Relaxed structures from a DFT study of these cases:
- tetrakis(dimethylamido)hafnium adsorbed on a full inhibitor layer of aniline (bound by aniline + OH* → C6H6N* + H2O; 3.6 per nm²) on wurtzite CoO(0001) with 5.7 bridging OH per nm² (a model of cobalt's native oxide)
- the reaction O-H* + Hf(NMe2)4 → O-Hf(NMe2)3* + HNMe2 (Hf(NMe2)4 = tetrakis(dimethylamido)hafnium) at a full inhibitor layer of aniline (bound by aniline + OH* → C6H6N* + H2O; 3.6 per nm²) on wurtzite CoO(0001) with 5.7 bridging OH per nm² (a model of cobalt's native oxide)
- the reaction [C6H5N]H* + Hf(NMe2)4 → [C6H5N]Hf(NMe2)3* + HNMe2 (Hf(NMe2)4 = tetrakis(dimethylamido)hafnium) at a full inhibitor layer of aniline (bound by aniline + OH* → C6H6N* + H2O; 3.6 per nm²) on wurtzite CoO(0001) with 5.7 bridging OH per nm² (a model of cobalt's native oxide)
- tetrakis(dimethylamido)hafnium adsorbed on a full inhibitor layer of aniline (bound by aniline + OH* → C6H6N* + H2O; 3.6 per nm²), less one molecule per cell, on wurtzite CoO(0001) with 5.7 bridging OH per nm² (a model of cobalt's native oxide)
- the reaction [C6H6N]* + Hf(NMe2)4 → NMe2* + [C6H6N]Hf(NMe2)3 (Hf(NMe2)4 = tetrakis(dimethylamido)hafnium) at a full inhibitor layer of aniline (bound by aniline + OH* → C6H6N* + H2O; 3.6 per nm²), less one molecule per cell, on wurtzite CoO(0001) with 5.7 bridging OH per nm² (a model of cobalt's native oxide)
- the reaction O-H* + Hf(NMe2)4 → O-Hf(NMe2)3* + HNMe2 (Hf(NMe2)4 = tetrakis(dimethylamido)hafnium) at a full inhibitor layer of aniline (bound by aniline + OH* → C6H6N* + H2O; 3.6 per nm²), less one molecule per cell, on wurtzite CoO(0001) with 5.7 bridging OH per nm² (a model of cobalt's native oxide)

They can include metastable forms and reference structures, such as a clean host or a free molecule. Learned potentials proposed many of the starting structures, and made any amorphous part.

A slab (C32Co48H60HfN8O52), relaxed in r2SCAN+rVV10 with the first 40 atoms held:
201
Lattice="12.7368 0 0 -6.3684 11.0304 0 0 0 30" pbc="T T F"
H 1.754 0.906 6
H 8.122 0.905 6.001
H 0.161 3.662 6
H 6.529 3.664 6.001
H -1.429 6.42 6.001
H 4.937 6.42 6
H -3.023 9.176 6.001
H 3.343 9.177 6.001
O 1.616 0.841 6.953
O 7.983 0.842 6.953
O 4.662 0.851 7.036
O 11.029 0.853 7.035
O 0.023 3.599 6.952
O 3.07 3.609 7.035
O 6.391 3.6 6.953
O 9.437 3.61 7.036
O -1.568 6.356 6.953
O 1.477 6.366 7.035
O 4.799 6.357 6.953
O 7.845 6.368 7.035
O -3.161 9.113 6.953
O -0.115 9.124 7.035
O 3.206 9.114 6.953
O 6.253 9.125 7.036
Co -0.131 1.685 7.573
Co 6.237 1.686 7.574
Co -1.722 4.443 7.574
Co 4.645 4.444 7.575
Co -3.314 7.199 7.574
Co 3.053 7.201 7.575
Co -4.906 9.958 7.574
Co 1.461 9.959 7.574
Co 3.227 1.888 7.74
Co 9.595 1.89 7.74
Co 1.635 4.645 7.739
Co 8.002 4.647 7.74
Co 0.044 7.403 7.741
Co 6.411 7.405 7.74
Co -1.549 10.16 7.74
Co 4.818 10.162 7.739
O -0.062 1.898 9.532
O 6.347 1.889 9.498
O 4.666 4.533 9.549
O -3.141 7.351 9.503
O 3.233 7.38 9.479
O -4.819 10.141 9.535
O 1.515 10.091 9.531
O -1.666 4.562 9.583
O 3.122 1.835 9.69
O 9.534 1.824 9.685
O 1.518 4.549 9.694
O 7.928 4.583 9.686
O -0.035 7.372 9.696
O 6.385 7.398 9.677
O -1.552 10.106 9.688
O 4.823 10.1 9.679
Co 4.785 6.399 10.128
Co 1.625 6.45 10.132
Co -3.221 9.193 10.125
Co 3.154 9.224 10.126
Co 1.471 0.938 10.243
Co 7.886 0.911 10.164
Co 4.782 0.96 10.225
Co 6.292 3.683 10.242
Co 8 6.466 10.242
Co 11.152 0.921 10.315
Co -1.629 6.4 10.279
Co 9.49 3.649 10.382
Co -0.094 3.663 10.355
Co 3.103 3.66 10.399
Co 0.007 9.197 10.439
Co 6.4 9.219 10.428
O 4.921 6.282 12.044
O 1.803 6.508 12.035
O -3.175 9.141 12.049
O 3.132 9.178 12.034
O 7.849 0.874 12.086
O 11.17 0.875 12.231
O 1.431 1.02 12.192
O 4.83 1.012 12.154
O 6.304 3.661 12.185
O -1.52 6.361 12.249
O 8.085 6.516 12.152
O 2.956 3.637 12.428
O 9.335 3.567 12.409
O -0.065 3.679 12.366
O 6.444 9.225 12.396
O -0.02 9.17 12.467
Co 3.421 7.383 12.583
Co -1.751 4.515 12.669
Co 4.667 4.531 12.69
Co 3.131 1.729 12.819
Co -4.678 10.192 12.753
Co -1.68 10.18 12.786
Co 9.481 1.615 12.907
Co 6.42 1.828 12.947
Co 7.767 4.733 12.924
Co 0.131 7.242 12.865
Co -3.121 7.42 12.919
Co 1.662 10.133 12.879
Co 1.432 4.8 12.972
Co 6.426 7.267 13.003
Co 4.678 10.055 13.048
Co -0.123 1.806 13.156
O 4.686 8.097 13.951
O -3.183 11.015 13.953
O 3.056 10.973 14.069
H 1.879 6.764 14.335
H 5.048 3.82 14.355
N 1.012 6.221 14.4
N 6.948 5.777 14.481
N 6.552 2.147 14.818
H -2.074 3.726 14.768
N -2.668 7.422 14.768
H -0.28 10.575 14.791
H 4.592 7.909 14.89
H -4.798 9.055 14.92
H -3.051 10.909 14.903
O -0.586 1.677 14.957
C 4.816 4.697 14.989
H 7.69 6.257 14.992
H -1.885 6.821 15.012
H 9.64 0.03 15.072
H 6.801 3.081 15.127
H 8.921 3.623 15.097
C 5.878 5.561 15.341
H 1.657 1.283 15.391
H 2.888 3.914 15.477
C 9.89 3.919 15.53
C 5.819 0.034 15.729
H 9.845 4.999 15.725
H -0.254 4.345 15.794
C 3.672 4.599 15.784
C 0.651 6.28 15.755
C 6.073 1.413 15.868
C -3.314 7.826 15.907
C -4.417 8.703 15.878
H 1.375 8.286 16.011
H 5.148 9.51 15.955
H 3.473 8.954 16.143
C 2.054 1.411 16.395
H 3.059 1.848 16.365
C 0.027 5.209 16.389
C 0.95 7.422 16.513
C 5.767 6.244 16.567
H -1.251 9.255 16.619
C 4.253 9.601 16.576
N 3.805 10.976 16.629
H 1.117 3.166 16.728
N 10.186 3.165 16.725
Hf 11.492 1.615 16.813
C -1.072 10.312 16.767
H 2.14 0.437 16.877
H 6.584 6.881 16.89
C 3.554 5.329 16.955
H 6.895 9.831 16.992
C 5.796 1.988 17.129
C -5.011 9.139 17.054
H 1.825 10.376 17.06
N 1.12 2.247 17.168
H -2.056 6.701 17.235
C -2.897 7.379 17.181
H 5.964 3.052 17.268
H 8.544 1.022 17.436
H 8.208 3.453 17.4
C 4.63 6.125 17.351
C 8.967 0.019 17.451
H 2.664 5.262 17.567
H 4.483 9.18 17.566
C 9.241 3.533 17.768
C -0.21 5.247 17.759
C 0.722 7.453 17.879
C -1.337 10.895 18.005
H 9.389 4.574 18.093
C 5.3 1.222 18.172
H -0.706 4.406 18.224
H 4.578 6.67 18.287
C -3.512 7.804 18.343
C -4.576 8.704 18.299
H 0.974 8.346 18.439
C 1.647 2.428 18.533
H 2.693 2.749 18.502
C 0.16 6.351 18.518
H 2.796 10.774 18.497
H 9.335 2.876 18.631
H 5.62 10.344 18.725
H -1.742 10.3 18.813
N 11.555 1.369 18.939
H 1.582 1.48 19.065
H 5.107 1.697 19.129
H 1.056 3.167 19.067
H -5.053 9.052 19.206
H -3.15 7.434 19.297
C 11.865 0.074 19.499
H -0.021 6.366 19.586
H -1.489 3.324 19.674
C -1.292 2.31 20.026
H 0.063 0.086 20.091
H 4.709 10.744 20.184
H 10.62 2.044 20.71
H -0.38 2.348 20.65

A slab (C30Co48H53HfN7O52), relaxed in r2SCAN+rVV10 with the first 40 atoms held:
191
Lattice="12.7368 0 0 -6.3684 11.0304 0 0 0 30" pbc="T T F"
H 1.754 0.906 6
H 8.122 0.905 6.001
H 0.161 3.662 6
H 6.529 3.664 6.001
H -1.429 6.42 6.001
H 4.937 6.42 6
H -3.023 9.176 6.001
H 3.343 9.177 6.001
O 1.616 0.841 6.953
O 7.983 0.842 6.953
O 4.662 0.851 7.036
O 11.029 0.853 7.035
O 0.023 3.599 6.952
O 3.07 3.609 7.035
O 6.391 3.6 6.953
O 9.437 3.61 7.036
O -1.568 6.356 6.953
O 1.477 6.366 7.035
O 4.799 6.357 6.953
O 7.845 6.368 7.035
O -3.161 9.113 6.953
O -0.115 9.124 7.035
O 3.206 9.114 6.953
O 6.253 9.125 7.036
Co -0.131 1.685 7.573
Co 6.237 1.686 7.574
Co -1.722 4.443 7.574
Co 4.645 4.444 7.575
Co -3.314 7.199 7.574
Co 3.053 7.201 7.575
Co -4.906 9.958 7.574
Co 1.461 9.959 7.574
Co 3.227 1.888 7.74
Co 9.595 1.89 7.74
Co 1.635 4.645 7.739
Co 8.002 4.647 7.74
Co 0.044 7.403 7.741
Co 6.411 7.405 7.74
Co -1.549 10.16 7.74
Co 4.818 10.162 7.739
O -0.097 1.848 9.546
O 6.334 1.885 9.499
O 4.647 4.557 9.544
O -3.121 7.374 9.506
O 3.228 7.37 9.485
O 1.534 10.037 9.528
O -4.793 10.112 9.537
O -1.67 4.546 9.585
O 3.139 1.829 9.691
O 9.476 1.852 9.663
O 1.504 4.544 9.699
O 7.926 4.62 9.675
O -0.021 7.348 9.695
O 6.359 7.409 9.677
O -1.535 10.104 9.702
O 4.852 10.155 9.682
Co 7.882 0.871 10.121
Co 3.209 9.221 10.115
Co 1.481 0.914 10.193
Co 6.287 3.707 10.171
Co 1.637 6.443 10.172
Co 4.774 6.41 10.171
Co 7.999 6.507 10.213
Co -3.197 9.199 10.189
Co 4.785 0.946 10.26
Co -0.103 3.624 10.336
Co -1.622 6.387 10.265
Co 11.055 0.956 10.379
Co 3.098 3.657 10.383
Co 9.465 3.657 10.397
Co 0.016 9.164 10.444
Co 6.398 9.232 10.441
O 7.803 0.688 12.018
O 3.325 9.172 12.016
O 1.456 0.979 12.141
O 6.324 3.714 12.112
O 4.926 6.291 12.094
O 1.836 6.506 12.079
O 8.1 6.611 12.121
O -3.153 9.176 12.123
O 4.836 1.014 12.207
O -1.497 6.298 12.23
O 10.845 1.031 12.271
O -0.047 3.592 12.359
O 2.988 3.617 12.417
O 9.276 3.614 12.382
O 6.452 9.232 12.398
O -0.037 9.08 12.474
Co -1.741 4.446 12.635
Co 6.476 1.88 12.735
Co 4.686 4.526 12.693
Co 3.451 7.402 12.669
Co 1.718 9.952 12.716
Co 3.113 1.719 12.825
Co -0.193 1.679 12.909
Co 7.793 4.825 12.853
Co 0.139 7.157 12.923
Co -3.06 7.41 12.912
Co -4.693 10.18 12.863
Co -1.652 10.177 12.88
Co 1.463 4.743 12.955
Co 6.441 7.311 13.018
Co 9.146 1.661 13.171
Co 4.75 10.124 13.207
O 3.178 0.039 14.034
O 4.716 8.103 14.059
O 2.969 10.777 14.109
H 5.326 3.724 14.292
O 12.306 0.438 14.43
N 1.075 6.055 14.437
H 1.89 6.674 14.365
H 0.437 10.553 14.441
N 7.492 2.124 14.47
H -1.709 3.863 14.531
N 7.048 5.803 14.457
N -2.481 7.294 14.725
H 7.566 3.091 14.782
H -1.713 6.645 14.88
H 9.315 4.046 15.042
C 5.054 4.512 15.014
H 7.782 6.309 14.954
H 4.646 7.877 14.991
H -3.159 11.017 14.997
H -4.527 8.971 15.086
H 2.886 10.64 15.067
C 6.484 0.06 15.329
C 6.038 5.471 15.346
C 10.344 3.911 15.405
C 6.838 1.412 15.486
H 3.255 3.493 15.58
H 0.354 3.844 15.744
C 0.841 5.93 15.82
H 1.733 1.567 15.895
C 3.973 4.258 15.858
C -2.997 7.698 15.931
H -2.124 4.818 15.956
C -4.079 8.598 16.008
Hf 11.521 0.938 16.125
H -0.881 9.367 16.118
N 10.533 2.733 16.202
H 1.317 7.984 16.233
C -0.62 10.407 16.288
C 0.475 4.711 16.387
H 5.381 9.107 16.479
C 5.921 6.103 16.598
C 6.433 2.035 16.68
C 1.042 7.028 16.67
H 6.666 3.084 16.834
H 3.764 8.445 16.806
H 6.684 6.814 16.9
C 1.708 1.424 16.981
N 3.93 10.552 16.991
C 3.846 4.933 17.06
H -1.626 6.551 17.138
C 4.489 9.22 17.106
H 2.44 0.64 17.233
C -2.468 7.232 17.156
C -4.578 9.023 17.231
H -5.386 9.747 17.247
N 0.372 1.072 17.415
C 4.847 5.83 17.431
C 5.343 0.016 17.455
H 2.062 2.355 17.45
C 10.005 2.951 17.545
H 1.994 9.901 17.534
H 8.613 0.605 17.648
C 5.699 1.35 17.639
H 8.909 3.01 17.553
H 3.001 4.749 17.711
C 0.308 4.589 17.761
C 2.731 10.673 17.798
H 10.399 3.879 17.982
C 0.891 6.902 18.042
H 4.792 8.985 18.139
H 10.284 2.129 18.216
H 0.035 3.621 18.165
H -1.609 10.512 18.195
H 4.785 6.334 18.39
C -2.987 7.643 18.371
C -4.046 8.548 18.426
H 5.39 1.876 18.535
C 0.518 5.68 18.598
H 1.054 7.766 18.677
C 0.317 0.88 18.848
H 2.948 10.555 18.873
H 1.032 0.111 19.178
H 12.055 0.561 19.16
H -2.55 7.257 19.286
H 0.569 1.8 19.402
H -4.445 8.876 19.378
H 0.397 5.58 19.669

A slab (C32Co48H60HfN8O52), relaxed in r2SCAN+rVV10 with the first 40 atoms held:
201
Lattice="12.7368 0 0 -6.3684 11.0304 0 0 0 30" pbc="T T F"
H 1.754 0.906 6
H 8.122 0.905 6.001
H 0.161 3.662 6
H 6.529 3.664 6.001
H -1.429 6.42 6.001
H 4.937 6.42 6
H -3.023 9.176 6.001
H 3.343 9.177 6.001
O 1.616 0.841 6.953
O 7.983 0.842 6.953
O 4.662 0.851 7.036
O 11.029 0.853 7.035
O 0.023 3.599 6.952
O 3.07 3.609 7.035
O 6.391 3.6 6.953
O 9.437 3.61 7.036
O -1.568 6.356 6.953
O 1.477 6.366 7.035
O 4.799 6.357 6.953
O 7.845 6.368 7.035
O -3.161 9.113 6.953
O -0.115 9.124 7.035
O 3.206 9.114 6.953
O 6.253 9.125 7.036
Co -0.131 1.685 7.573
Co 6.237 1.686 7.574
Co -1.722 4.443 7.574
Co 4.645 4.444 7.575
Co -3.314 7.199 7.574
Co 3.053 7.201 7.575
Co -4.906 9.958 7.574
Co 1.461 9.959 7.574
Co 3.227 1.888 7.74
Co 9.595 1.89 7.74
Co 1.635 4.645 7.739
Co 8.002 4.647 7.74
Co 0.044 7.403 7.741
Co 6.411 7.405 7.74
Co -1.549 10.16 7.74
Co 4.818 10.162 7.739
O -0.083 1.848 9.537
O 6.328 1.828 9.543
O -1.657 4.595 9.541
O -3.117 7.346 9.489
O 3.202 7.405 9.491
O -4.798 10.061 9.514
O 1.483 10.128 9.545
O 4.701 4.552 9.551
O 3.174 1.836 9.682
O 9.543 1.8 9.704
O 1.536 4.589 9.675
O 7.853 4.555 9.661
O -0.01 7.387 9.699
O 6.339 7.367 9.672
O -1.56 10.139 9.704
O 4.818 10.129 9.701
Co 1.526 0.895 10.092
Co 8.001 6.448 10.127
Co 3.121 9.253 10.115
Co -0.078 3.67 10.237
Co 4.726 6.405 10.17
Co 1.63 6.468 10.225
Co -3.186 9.171 10.152
Co 7.886 0.916 10.272
Co 6.266 3.62 10.295
Co 9.483 3.674 10.266
Co -1.599 6.416 10.273
Co 11.135 0.924 10.423
Co 4.77 0.953 10.389
Co 3.115 3.673 10.363
Co 6.394 9.196 10.379
Co -0.015 9.203 10.458
O 1.515 0.744 11.996
O 8.108 6.542 12.025
O 3.06 9.285 12.027
O 4.78 6.353 12.117
O 1.77 6.501 12.133
O -3.124 9.063 12.068
O 7.941 0.942 12.226
O -0.061 3.654 12.202
O 9.328 3.753 12.218
O -1.502 6.374 12.227
O 4.755 1.007 12.34
O 2.96 3.636 12.321
O 6.259 3.554 12.264
O 11.143 0.873 12.421
O 6.404 9.125 12.371
O -0.093 9.137 12.481
Co -1.696 4.53 12.62
Co 4.625 4.523 12.651
Co 3.31 7.48 12.723
Co 0.102 1.789 12.796
Co 7.715 4.789 12.79
Co 6.43 7.213 12.789
Co -4.672 10.025 12.762
Co 9.491 1.897 12.949
Co -3.112 7.352 12.929
Co 4.692 9.978 12.896
Co 1.535 10.144 12.913
Co -1.729 10.151 12.902
Co 2.984 1.732 13.002
Co 1.419 4.714 13.02
Co 0.106 7.209 12.984
Co 6.405 1.742 13.097
O -3.319 10.855 14.031
O 1.437 2.327 14.215
O 4.16 8.479 14.191
H 5.029 3.879 14.33
N 6.827 5.94 14.317
H -1.57 3.875 14.514
N 0.858 6.019 14.482
H 7.733 3.551 14.574
H 9.18 4.58 14.642
H 1.717 6.571 14.587
H 11.516 0.233 14.736
O 2.331 10.449 14.669
H 7.583 6.397 14.827
N -2.769 7.042 14.77
H 2.928 9.688 14.817
N 9.554 2.505 14.851
C 4.765 4.772 14.928
H -2.065 6.327 14.939
H 4.69 8.055 14.88
H 1.441 1.762 14.997
H -1.08 2.234 15.007
H -3.225 10.776 14.989
N 6.684 1.498 15.145
C 8.707 3.676 15.055
C 10.876 2.976 15.154
C 5.775 5.715 15.199
H -4.492 9.033 15.183
H 6.656 2.47 15.45
H 2.871 3.939 15.485
H -0.074 9.911 15.509
H 0.666 3.684 15.721
C 3.62 4.686 15.729
C 0.411 5.797 15.819
H 5.708 9.932 15.771
C 5.444 11.004 15.76
C 5.621 0.89 15.854
C -3.432 7.316 15.94
H 0.02 0.517 15.972
C -0.811 10.53 16.012
H 8.517 3.874 16.115
C -4.31 8.41 16.056
H -1.781 3.373 16.171
H 0.084 7.872 16.227
Hf 8.764 0.788 16.367
H 4.701 2.747 16.394
C 0.399 4.514 16.363
C 5.638 6.468 16.378
C 4.666 1.674 16.514
C 0.076 6.871 16.645
N 10.773 0.292 16.69
H 6.43 7.148 16.651
C 3.476 5.491 16.846
H 3.154 8.914 16.902
C -1.719 9.976 16.904
H -2.607 5.649 17.022
C -3.255 6.516 17.091
H -1.732 8.906 17.06
C 4.521 6.35 17.184
C -4.889 8.736 17.272
H -5.518 9.614 17.337
C 3.753 1.116 17.396
H 2.595 5.42 17.469
C -2.605 10.779 17.621
C 0.098 4.311 17.705
N 1.84 10.344 17.713
N 8.453 2.316 17.765
H 6.362 2.561 17.792
H 1.777 8.221 17.762
C 2.487 9.054 17.757
H 3.066 1.762 17.934
H 7.27 4.075 17.965
C -0.221 6.669 17.986
C 4.87 11.022 18.031
H 0.111 3.304 18.108
H 4.46 6.946 18.088
H 5.191 9.974 18.126
H 10.524 2.404 18.174
C 7.262 2.998 18.217
H 12.109 0.617 18.301
C -3.857 6.836 18.295
H -3.271 10.333 18.344
H 9.675 3.937 18.379
C 8.067 7.963 18.407
C 9.584 2.846 18.504
C -0.204 5.39 18.528
H -0.467 7.52 18.611
H 3.097 8.944 18.671
H 10.456 0.168 18.768
H 6.841 0.441 18.842
C 1.003 10.519 18.875
H 0.241 9.727 18.954
H 9.049 6.199 19.156
H 7.158 2.939 19.313
H 7.608 8.225 19.352
H 9.483 2.662 19.588
H -0.434 5.235 19.575
H 1.592 10.488 19.81

A slab (C20Co48H36N4O52), relaxed in r2SCAN+rVV10 with the first 40 atoms held:
160
Lattice="12.7368 0 0 -6.3684 11.0304 0 0 0 30" pbc="T T F"
H 1.754 0.906 6
H 8.122 0.905 6.001
H 0.161 3.662 6
H 6.529 3.664 6.001
H -1.429 6.42 6.001
H 4.937 6.42 6
H -3.023 9.176 6.001
H 3.343 9.177 6.001
O 1.616 0.841 6.953
O 7.983 0.842 6.953
O 4.662 0.851 7.036
O 11.029 0.853 7.035
O 0.023 3.599 6.952
O 3.07 3.609 7.035
O 6.391 3.6 6.953
O 9.437 3.61 7.036
O -1.568 6.356 6.953
O 1.477 6.366 7.035
O 4.799 6.357 6.953
O 7.845 6.368 7.035
O -3.161 9.113 6.953
O -0.115 9.124 7.035
O 3.206 9.114 6.953
O 6.253 9.125 7.036
Co -0.131 1.685 7.573
Co 6.237 1.686 7.574
Co -1.722 4.443 7.574
Co 4.645 4.444 7.575
Co -3.314 7.199 7.574
Co 3.053 7.201 7.575
Co -4.906 9.958 7.574
Co 1.461 9.959 7.574
Co 3.227 1.888 7.74
Co 9.595 1.89 7.74
Co 1.635 4.645 7.739
Co 8.002 4.647 7.74
Co 0.044 7.403 7.741
Co 6.411 7.405 7.74
Co -1.549 10.16 7.74
Co 4.818 10.162 7.739
O -0.052 1.82 9.546
O 6.373 1.903 9.497
O 4.682 4.573 9.546
O 3.153 7.388 9.513
O 1.493 10.048 9.522
O -4.719 10.12 9.503
O -1.691 4.61 9.554
O -3.214 7.343 9.553
O 9.571 1.812 9.697
O 3.098 1.874 9.661
O 1.552 4.584 9.674
O 7.942 4.589 9.697
O 6.317 7.308 9.675
O -0.045 7.359 9.706
O -1.578 10.082 9.685
O 4.768 10.137 9.677
Co 7.92 0.855 10.109
Co 4.745 0.955 10.118
Co 1.531 0.895 10.237
Co -0.085 3.677 10.167
Co 6.284 3.714 10.223
Co 4.668 6.407 10.22
Co 3.116 9.216 10.191
Co 6.414 9.208 10.153
Co -1.647 6.434 10.301
Co 7.95 6.444 10.315
Co 1.59 6.451 10.289
Co -3.192 9.168 10.265
Co 11.156 0.927 10.412
Co 3.127 3.689 10.407
Co 9.514 3.65 10.363
Co -0.015 9.182 10.476
O 7.837 0.771 12.019
O 4.735 1.064 12.025
O -0.143 3.662 12.106
O 6.53 9.236 12.078
O 3.159 9.31 12.1
O 1.571 0.808 12.172
O 6.297 3.731 12.2
O 4.69 6.346 12.174
O 1.72 6.417 12.196
O -3.111 9.145 12.219
O -1.562 6.429 12.284
O 7.909 6.468 12.283
O 11.148 0.886 12.428
Co 6.378 1.849 12.437
O 9.417 3.521 12.358
O 3.045 3.656 12.362
O -0.063 9.209 12.449
Co -1.717 4.571 12.699
Co 6.248 7.4 12.684
Co 4.837 9.996 12.72
Co 0.055 1.852 12.795
Co 9.338 1.599 12.918
Co 4.665 4.567 12.876
Co -3.184 7.332 12.948
Co 3.206 7.459 12.934
Co -4.664 10.083 12.913
Co -1.635 10.281 12.859
Co 3.092 1.782 13.032
Co 1.4 4.6 13.048
Co 7.899 4.618 12.979
Co 0.126 7.265 13.062
Co 1.672 10.057 13.198
O 4.914 8.353 13.96
O 1.334 2.623 14.12
O 3.847 0.397 14.223
O 1.806 8.296 14.227
H -1.116 3.612 14.318
H 6.666 1.295 14.424
H 7.29 8.468 14.418
N 8.666 0.561 14.505
N 0.514 5.717 14.522
H 5.504 3.253 14.659
N 7.501 5.019 14.84
N -3.01 7.617 14.871
H 4.927 8.186 14.909
H 3.452 0.086 15.044
C 5.209 4.246 14.997
H 1.218 6.28 14.99
C -4.837 9.164 14.991
H 1.2 2.501 15.064
C -1.389 4.333 15.1
H 4.13 10.744 15.072
C 7.471 1.085 15.156
H 8.132 5.726 15.215
H 1.95 8.34 15.176
H 6.298 10.582 15.212
H 3.155 3.679 15.271
C 6.259 5.174 15.326
C -0.464 5.35 15.421
H -2.198 7.276 15.376
C 9.61 0.152 15.536
C 3.905 4.431 15.493
C -3.587 8.663 15.484
H 9.576 3.26 15.633
C -5.458 10.28 15.572
H 7.651 2.021 15.705
H 7.031 0.358 15.858
C 10.274 4.033 15.934
H 9.933 0.993 16.167
C 5.904 6.243 16.199
H 2.808 10.423 16.208
C 3.583 5.526 16.281
H 6.684 6.933 16.506
C -3.042 9.336 16.61
C -4.857 10.963 16.619
H 2.579 5.648 16.669
C -0.633 5.992 16.665
C 4.611 6.406 16.653
H 0.073 6.766 16.955
H -2.112 8.971 17.033
H 1.044 0.805 17.058
C -2.639 4.715 17.129
C -3.662 10.45 17.146
H 4.392 7.23 17.327
C -1.697 5.675 17.497
H 9.253 4.495 17.769
H -3.201 10.948 17.992
H -1.804 6.199 18.441

A molecule (C12H24HfN4), relaxed in r2SCAN+rVV10:
41
C12H24HfN4
N -1.262 0.202 0.85
C -2.388 -0.007 0.069
C -3.673 -0.09 0.632
C -4.789 -0.305 -0.161
C -4.667 -0.448 -1.539
C -3.402 -0.364 -2.11
C -2.279 -0.146 -1.326
H -1.53 0.337 1.82
H -3.784 0.017 1.706
H -5.766 -0.363 0.305
H -5.541 -0.617 -2.156
H -3.284 -0.466 -3.183
H -1.301 -0.059 -1.791
Hf 0.78 0.137 0.411
C 2.536 -2.439 0.989
N 1.424 -1.778 0.347
C 0.572 -2.701 -0.379
H 3.146 -1.716 1.534
H 2.199 -3.207 1.7
H 3.183 -2.939 0.255
H -0.268 -2.174 -0.85
H 0.139 -3.466 0.28
H 1.124 -3.219 -1.177
C 0.577 2.307 -1.533
N 1.083 0.951 -1.408
C 1.596 0.431 -2.653
H 0.16 2.657 -0.58
H -0.227 2.376 -2.279
H 1.368 3.013 -1.822
H 2.43 1.038 -3.031
H 1.955 -0.589 -2.516
H 0.822 0.422 -3.436
C 1.583 0.572 3.158
N 1.788 1.142 1.839
C 2.612 2.327 1.863
H 1.068 1.268 3.836
H 0.97 -0.339 3.098
H 2.531 0.283 3.632
H 2.738 2.719 0.852
H 2.169 3.118 2.484
H 3.611 2.115 2.27
